Relaxed surfaces of GaNi18O38 (R-3)

Miller indices refer to the conventional cell with roughly a = 12.2 Å, c = 13.7 Å. A slab's termination, or an adsorbate's site, needn't be the most stable one. Unless it was free, the lattice is the bulk crystal's, which may come from another functional.

A (01-12) slab (2 Ga, 36 Ni and 76 O atoms, net moment 9.9 μB), relaxed in r2SCAN with the first 42 atoms held:
114
Lattice="8.3684 0 0 0 12.1515 0 0 0 25.201" pbc="T T F"
O 5.486 0 10.627
Ni 3.74 0.64 10.642
O 2.002 1.288 10.654
O 5.004 4.788 10.934
Ni 3.266 5.436 10.946
O 1.52 6.076 10.961
O 4.555 9.595 11.226
Ni 2.81 10.231 11.244
O 1.066 10.868 11.259
O 4.092 2.238 11.527
Ni 2.346 2.881 11.547
O 0.605 3.532 11.562
O 3.626 7.032 11.83
Ni 1.879 7.671 11.848
O 0.134 8.295 11.869
Ni 1.432 0.322 12.141
O 8.091 1.017 12.118
O 3.178 11.827 12.122
O 2.695 4.479 12.435
Ni 0.95 5.121 12.452
O 7.57 5.757 12.474
O 2.247 9.262 12.727
Ni 0.496 9.896 12.749
O 7.106 10.456 12.758
O 1.778 1.926 13.035
Ni 0.027 2.578 13.053
O 6.638 3.21 13.078
O 1.307 6.717 13.338
Ni 7.925 7.35 13.361
O 6.175 7.974 13.382
O 0.924 11.473 13.606
Ga 7.46 0 13.662
O 5.628 0.678 13.719
O 0.377 4.177 13.942
Ni 6.995 4.802 13.964
O 5.245 5.435 13.987
O 8.283 8.942 14.247
Ni 6.525 9.573 14.271
O 4.774 10.225 14.29
O 7.815 1.696 14.567
Ni 6.057 2.256 14.576
O 4.305 2.889 14.598
O 1.008 1.988 6.373
O 2.214 2.505 6.736
Ni 0.883 3.766 7.097
O 7.555 4.396 7.062
O 2.151 8.79 7.388
O 7.152 9.391 7.363
O 0.612 11.066 7.525
O 1.405 5.351 7.568
Ni 0.599 9.206 7.618
O 6.695 1.864 7.671
Ni 0.195 1.156 7.865
O 6.229 6.741 7.976
Ga 8.106 6.036 8.09
Ni 7.396 10.96 8.295
O 5.651 11.515 8.273
O 0.39 2.894 8.609
Ni 6.998 3.476 8.569
O 5.258 4.145 8.558
O 0.01 7.813 8.686
Ni 6.563 8.339 8.817
O 4.792 8.945 8.857
O 4.297 1.607 9.147
Ni 6.045 0.963 9.154
O 7.76 0.301 9.264
Ni 5.622 5.751 9.441
O 7.325 5.037 9.536
O 3.859 6.397 9.459
O 6.851 9.959 9.739
Ni 5.102 10.552 9.753
O 3.366 11.194 9.753
Ni 4.66 3.198 10.042
O 6.395 2.534 10.052
O 2.912 3.84 10.057
O 5.981 7.363 10.309
Ni 4.218 7.988 10.34
O 2.461 8.625 10.359
O 3.785 7.653 14.849
O 7.323 6.404 14.857
Ni 5.557 7.042 14.867
O 3.407 0.35 15.058
Ni 5.098 11.828 15.208
O 6.919 11.113 15.311
O 2.952 5.084 15.377
O 6.426 3.855 15.471
Ni 4.689 4.482 15.454
O 2.373 9.948 15.483
O 2.013 2.613 15.726
Ni 4.074 9.282 15.718
O 5.86 8.628 15.766
Ni 3.682 1.909 16.006
O 0.915 0.184 16.052
O 5.449 1.275 16.088
Ni 3.156 6.68 16.312
O 1.319 7.149 16.349
O 4.942 6.109 16.354
Ni 2.576 11.569 16.41
O 4.333 10.872 16.641
Ni 8.352 10.905 16.68
Ni 2.321 4.076 16.76
Ni 0.884 1.803 16.896
O 4.045 3.503 16.915
Ni 1.52 8.856 16.996
O 8.141 9.208 17.112
O 3.316 8.335 17.157
O 2.834 0.981 17.383
Ni 0.723 5.758 17.45
O 0.788 3.76 17.56
O 2.511 5.61 17.742
O 7.526 6.128 17.66
O 1.551 10.625 17.654
O 7.533 12.139 18.023
O 8.02 1.162 18.116

A (01-12) slab (2 Ga, 36 Ni and 76 O atoms, net moment 8 μB), relaxed in r2SCAN with the first 48 atoms held:
114
Lattice="8.3684 0 0 0 12.1515 0 0 0 26.9421" pbc="T T F"
O 3.647 9.595 11.195
Ni 1.902 10.231 11.212
O 0.158 10.868 11.228
O 3.184 2.238 11.496
Ni 1.438 2.881 11.516
O 8.066 3.532 11.531
O 2.718 7.032 11.798
Ni 0.971 7.671 11.817
O 7.595 8.295 11.837
Ni 0.524 0.322 12.11
O 7.183 1.017 12.086
O 2.27 11.827 12.09
O 1.787 4.479 12.404
Ni 0.042 5.121 12.421
O 6.662 5.757 12.443
O 1.339 9.262 12.695
Ni 7.956 9.896 12.718
O 6.198 10.456 12.727
O 0.87 1.926 13.004
Ni 7.488 2.578 13.022
O 5.73 3.21 13.046
O 0.399 6.717 13.306
Ni 7.017 7.35 13.329
O 5.267 7.974 13.351
Ga 6.552 0 13.631
O 0.016 11.473 13.575
O 4.72 0.678 13.687
O 7.837 4.177 13.911
Ni 6.087 4.802 13.933
O 4.337 5.435 13.956
O 7.375 8.942 14.216
Ni 5.617 9.573 14.24
O 3.866 10.225 14.258
O 6.907 1.696 14.535
Ni 5.148 2.256 14.544
O 3.397 2.889 14.567
O 6.442 6.395 14.819
Ni 4.694 7.031 14.841
O 2.949 7.673 14.858
O 2.466 0.324 15.172
O 5.922 11.134 15.176
Ni 4.212 11.829 15.152
O 5.51 3.856 15.425
Ni 3.765 4.481 15.445
O 2.018 5.12 15.463
O 5.039 8.62 15.731
Ni 3.298 9.27 15.746
O 1.552 9.914 15.766
O 7.154 4.394 7.437
O 6.335 9.339 7.492
O 5.851 1.999 7.74
O 5.257 6.711 7.992
Ga 7.083 6.067 8.209
O 4.787 11.533 8.226
Ni 6.566 10.844 8.356
Ni 6.13 3.565 8.633
O 4.386 4.143 8.569
O 7.438 7.76 8.774
O 3.896 8.954 8.839
Ni 5.655 8.301 8.867
O 6.883 0.243 9.055
Ni 5.188 0.978 9.122
O 3.436 1.616 9.126
O 2.927 6.397 9.43
Ni 4.672 5.753 9.48
O 6.369 5.049 9.68
Ni 4.235 10.553 9.722
O 2.485 11.196 9.719
O 5.958 9.877 9.827
Ni 3.76 3.194 10.045
O 2.013 3.839 10.021
O 5.513 2.543 10.063
O 5.035 7.339 10.339
Ni 3.294 7.996 10.32
O 1.551 8.632 10.324
O 4.593 0.002 10.595
Ni 2.84 0.639 10.611
O 1.103 1.29 10.615
O 4.077 4.79 10.95
Ni 2.351 5.437 10.92
O 0.607 6.075 10.915
O 4.58 1.284 16.044
Ni 2.839 1.919 16.043
O 1.106 2.563 16.028
O 4.116 6.078 16.339
Ni 2.371 6.717 16.347
O 0.622 7.358 16.361
O 0.155 0.019 16.617
O 3.633 10.86 16.649
Ni 1.897 11.51 16.644
O 3.195 3.518 16.939
Ni 1.451 4.16 16.924
O 8.072 4.819 16.901
O 7.61 9.627 17.134
O 2.721 8.312 17.24
Ni 0.972 8.954 17.238
O 7.166 2.303 17.341
O 2.249 0.958 17.537
Ni 0.507 1.602 17.494
O 1.79 5.744 17.831
Ni 0.034 6.385 17.84
O 6.7 7.095 17.972
O 1.286 10.555 18.131
Ni 7.902 11.203 18.082
O 6.203 11.937 18.104
O 0.863 3.187 18.4
Ni 7.497 3.842 18.353
Ni 7.034 8.647 18.631
O 0.44 7.971 18.733
Ni 6.481 1.335 18.778
O 8.271 0.648 18.981
O 7.781 5.351 19.235
O 7.205 10.153 19.44
O 6.578 2.869 19.567
